Relaxed structures: Pm-3m CoAl(100) on P4/nmm BiOI(001)

2 cells of CoAl(100) on 1 of BiOI(001), with [01-1] along [100]; the film is strained by +0.3% and +0.3% in the plane and +0.1% along its normal. The learned potential PET-MAD placed the film on the substrate, for up to three pairs of terminations. DFT then relaxed up to 6 Å on each side of the interface, with the rest of the substrate held and the rest of the film rigid, and the same atoms of each slab alone.

The interface (10 Al, 4 Bi, 10 Co, 4 I and 4 O atoms), relaxed in r2SCAN+rVV10:
32
Lattice="3.9947 0 0 0 3.9947 0 0 0 43.2" pbc="T T F"
I 1.996 0.003 6.543
Bi 3.992 1.995 8.401
O 0 0 9.618
O 1.997 1.996 9.618
Bi 1.997 0 10.838
I 0 1.997 12.681
I 1.997 0 15.783
Bi 0 1.997 17.626
O 1.998 1.998 18.861
O 3.991 3.994 18.862
Bi 1.996 0.002 20.063
I 3.993 1.997 22.009
Co 0.943 1.036 24.168
Co 3.03 2.944 24.168
Al 2.964 0.971 25.438
Al 1.008 3.009 25.438
Co 0.981 0.997 26.904
Co 2.991 2.982 26.904
Al 2.982 0.988 28.278
Al 0.99 2.991 28.278
Co 0.987 0.991 29.708
Co 2.985 2.988 29.708
Al 2.985 0.991 31.117
Al 0.987 2.988 31.117
Co 0.988 0.991 32.517
Co 2.986 2.988 32.517
Al 2.985 0.99 33.905
Al 0.987 2.987 33.905
Co 0.987 0.989 35.358
Co 2.984 2.987 35.358
Al 2.983 0.99 36.676
Al 0.986 2.988 36.676

The strained slab of Pm-3m CoAl(100) alone (10 Al and 10 Co atoms), relaxed in r2SCAN+rVV10:
20
Lattice="3.9947 0 0 0 3.9947 0 0 0 25.6" pbc="T T F"
Co 0.987 0.989 6.538
Co 2.985 2.988 6.538
Al 2.984 0.99 7.788
Al 0.987 2.987 7.788
Co 0.987 0.99 9.258
Co 2.985 2.987 9.258
Al 2.984 0.99 10.631
Al 0.987 2.987 10.631
Co 0.987 0.99 12.057
Co 2.985 2.987 12.057
Al 2.985 0.99 13.466
Al 0.987 2.987 13.466
Co 0.988 0.99 14.866
Co 2.985 2.987 14.866
Al 2.984 0.989 16.254
Al 0.987 2.986 16.254
Co 0.987 0.988 17.707
Co 2.984 2.986 17.707
Al 2.982 0.989 19.025
Al 0.985 2.986 19.025

The interface (10 Al, 4 Bi, 10 Co, 4 I and 4 O atoms), relaxed in r2SCAN+rVV10:
32
Lattice="3.9947 0 0 0 3.9947 0 0 0 44.8" pbc="T T F"
I 1.996 0.003 6.964
Bi 3.992 1.995 8.822
O 0 0 10.039
O 1.997 1.996 10.039
Bi 1.997 0 11.259
I 0 1.997 13.102
I 1.997 0 16.204
Bi 0 1.997 18.047
O 1.991 1.98 19.314
O 3.978 3.987 19.314
Bi 1.999 0.002 20.488
I 3.931 1.93 22.528
Al 3.614 1.598 25.339
Al 1.622 3.601 25.393
Co 1.617 1.603 26.659
Co 3.619 3.596 26.659
Al 3.613 1.597 28.111
Al 1.616 3.595 28.118
Co 1.614 1.596 29.512
Co 3.612 3.593 29.512
Al 3.611 1.595 30.919
Al 1.614 3.593 30.919
Co 1.614 1.595 32.328
Co 3.611 3.593 32.328
Al 3.61 1.595 33.726
Al 1.613 3.592 33.726
Co 1.613 1.595 35.109
Co 3.611 3.592 35.109
Al 3.61 1.594 36.552
Al 1.612 3.591 36.552
Co 1.612 1.594 37.805
Co 3.61 3.591 37.805

The strained slab of Pm-3m CoAl(100) alone (10 Al and 10 Co atoms), relaxed in r2SCAN+rVV10:
20
Lattice="3.9947 0 0 0 3.9947 0 0 0 25.6" pbc="T T F"
Al 3.57 1.553 6.532
Al 1.573 3.55 6.532
Co 1.573 1.553 7.842
Co 3.57 3.55 7.843
Al 3.57 1.553 9.315
Al 1.573 3.551 9.315
Co 1.573 1.553 10.733
Co 3.57 3.55 10.733
Al 3.57 1.553 12.137
Al 1.573 3.551 12.137
Co 1.573 1.553 13.546
Co 3.57 3.551 13.546
Al 3.569 1.553 14.944
Al 1.572 3.55 14.944
Co 1.572 1.553 16.327
Co 3.57 3.55 16.327
Al 3.568 1.552 17.77
Al 1.571 3.549 17.77
Co 1.571 1.552 19.023
Co 3.569 3.549 19.023
